Relaxed structures: P42/mnm SnO2(100) on I4/mmm Ca4Sb2O(001)

3 cells of SnO2(100) on 2 of Ca4Sb2O(001), with [010] along [010]; the film is strained by −1.5% and −2.7% in the plane and +2.6% along its normal. The learned potential PET-MAD placed the film on the substrate, for up to three pairs of terminations. DFT then relaxed up to 6 Å on each side of the interface, with the rest of the substrate held and the rest of the film rigid, and the same atoms of each slab alone.

The interface (24 Ca, 54 O, 12 Sb and 24 Sn atoms), relaxed in r2SCAN+rVV10:
114
Lattice="4.679 0 0 0 9.358 0 0 0 56" pbc="T T F"
Ca 0 0 6.838
Ca 0 4.679 6.838
Sb 2.336 2.341 7.074
Sb 2.336 7.02 7.074
O 0 4.677 9.307
O 0 9.356 9.307
Ca 0.001 2.338 9.364
Ca 2.338 4.676 9.363
Ca 0.001 7.017 9.364
Ca 2.338 9.355 9.363
Sb 2.339 2.339 11.631
Sb 2.339 7.019 11.631
Ca 0 0 12.053
Ca 0 4.679 12.053
Ca 2.339 2.339 14.807
Ca 2.339 7.019 14.807
Sb 0 0 15.229
Sb 0 4.679 15.229
Ca 2.339 0 17.493
Ca 0 2.339 17.493
O 2.339 2.339 17.493
Ca 2.339 4.679 17.493
Ca 0 7.019 17.493
O 2.339 7.019 17.493
Sb 0 0 19.757
Sb 0 4.679 19.757
Ca 2.339 2.339 20.18
Ca 2.339 7.019 20.18
Ca 0 0 22.933
Ca 0 4.679 22.933
Sb 2.339 2.339 23.356
Sb 2.339 7.019 23.356
Ca 2.334 0 25.509
O 4.678 0 25.461
O 4.665 4.679 25.484
Ca 0.002 2.358 25.572
Ca 2.326 4.679 25.649
Ca 0.002 6.999 25.572
Sb 2.356 2.258 27.858
Sb 2.357 7.099 27.858
Ca 4.614 0 28.023
Ca 4.613 4.678 28.464
O 0.379 -0.001 30.126
O 0.443 3.294 30.195
O 0.443 6.062 30.195
Sn 1.406 1.599 30.847
Sn 1.406 7.757 30.847
Sn 1.381 4.678 31.294
O 2.474 -0.001 31.707
O 2.514 3.103 31.835
O 2.514 6.253 31.835
O 0.127 1.589 32.516
O 0.127 7.767 32.515
O 0.089 4.678 32.764
Sn 3.808 -0.001 33.325
Sn 3.759 3.079 33.478
Sn 3.759 6.278 33.478
O 2.797 1.516 34.309
O 2.748 4.678 34.31
O 2.797 7.84 34.309
O 0.462 9.357 34.931
O 0.45 3.107 34.987
O 0.45 6.248 34.987
Sn 1.417 1.558 35.864
Sn 1.417 4.677 35.864
Sn 1.417 7.796 35.864
O 2.328 0.004 36.818
O 2.328 3.123 36.818
O 2.328 6.242 36.818
O 4.668 1.563 37.349
O 4.668 4.682 37.349
O 4.668 7.802 37.349
Sn 3.756 3.118 38.302
Sn 3.756 6.237 38.302
Sn 3.756 9.356 38.302
O 2.842 1.553 39.253
O 2.842 4.672 39.253
O 2.842 7.791 39.253
O 0.503 3.112 39.79
O 0.503 6.232 39.79
O 0.503 9.351 39.79
Sn 1.417 1.558 40.74
Sn 1.417 4.677 40.74
Sn 1.417 7.796 40.74
O 2.328 0.004 41.695
O 2.328 3.123 41.695
O 2.328 6.242 41.695
O 4.668 1.563 42.225
O 4.668 4.682 42.225
O 4.668 7.802 42.225
Sn 3.756 3.118 43.179
Sn 3.756 6.237 43.179
Sn 3.756 9.356 43.179
O 2.811 1.558 44.093
O 2.811 4.678 44.093
O 2.811 7.797 44.093
O 0.469 3.116 44.704
O 0.469 6.235 44.704
O 0.469 9.354 44.704
Sn 1.428 1.556 45.614
Sn 1.428 4.675 45.614
Sn 1.428 7.795 45.614
O 2.429 3.116 46.486
O 2.429 6.236 46.486
O 2.429 9.355 46.486
O 0.153 1.557 47.217
O 0.153 4.676 47.217
O 0.153 7.796 47.217
Sn 3.711 3.117 48.063
Sn 3.711 6.236 48.063
Sn 3.711 9.355 48.063
O 3.08 1.557 49.108
O 3.08 4.676 49.108
O 3.08 7.796 49.108

The strained slab of P42/mnm SnO2(100) alone (48 O and 24 Sn atoms), relaxed in r2SCAN+rVV10:
72
Lattice="4.679 0 0 0 9.358 0 0 0 33.6" pbc="T T F"
O 0.684 3.118 7.221
O 0.684 6.237 7.221
O 0.685 9.357 7.221
Sn 1.32 1.559 8.263
Sn 1.32 4.678 8.263
Sn 1.32 7.797 8.263
O 2.45 3.118 9.107
O 2.45 6.238 9.107
O 2.45 9.357 9.107
O 0.042 1.559 9.838
O 0.042 4.678 9.838
O 0.042 7.797 9.838
Sn 3.718 3.118 10.711
Sn 3.718 6.238 10.71
Sn 3.718 9.357 10.71
O 2.761 1.559 11.623
O 2.761 4.678 11.623
O 2.761 7.798 11.623
O 0.424 3.118 12.227
O 0.424 6.237 12.227
O 0.424 9.357 12.227
Sn 1.37 1.558 13.143
Sn 1.37 4.678 13.143
Sn 1.37 7.797 13.143
O 2.281 0.004 14.097
O 2.281 3.123 14.097
O 2.281 6.242 14.097
O 4.62 1.563 14.628
O 4.62 4.683 14.628
O 4.62 7.802 14.628
Sn 3.709 3.118 15.581
Sn 3.709 6.237 15.581
Sn 3.709 9.357 15.581
O 2.795 1.553 16.532
O 2.795 4.672 16.532
O 2.795 7.792 16.532
O 0.455 3.113 17.069
O 0.455 6.232 17.069
O 0.455 9.351 17.069
Sn 1.37 1.558 18.019
Sn 1.37 4.678 18.019
Sn 1.37 7.797 18.019
O 2.281 0.004 18.974
O 2.281 3.123 18.974
O 2.281 6.242 18.974
O 4.62 1.563 19.504
O 4.62 4.683 19.504
O 4.62 7.802 19.504
Sn 3.709 3.118 20.458
Sn 3.709 6.237 20.458
Sn 3.709 9.357 20.458
O 2.763 1.559 21.372
O 2.763 4.678 21.372
O 2.763 7.797 21.372
O 0.421 3.116 21.983
O 0.421 6.235 21.983
O 0.421 9.355 21.983
Sn 1.381 1.556 22.892
Sn 1.381 4.676 22.892
Sn 1.381 7.795 22.892
O 2.381 3.117 23.764
O 2.381 6.236 23.764
O 2.381 9.355 23.764
O 0.106 1.558 24.496
O 0.106 4.677 24.496
O 0.106 7.796 24.496
Sn 3.664 3.117 25.342
Sn 3.664 6.237 25.342
Sn 3.664 9.356 25.342
O 3.033 1.557 26.387
O 3.033 4.677 26.387
O 3.033 7.796 26.387
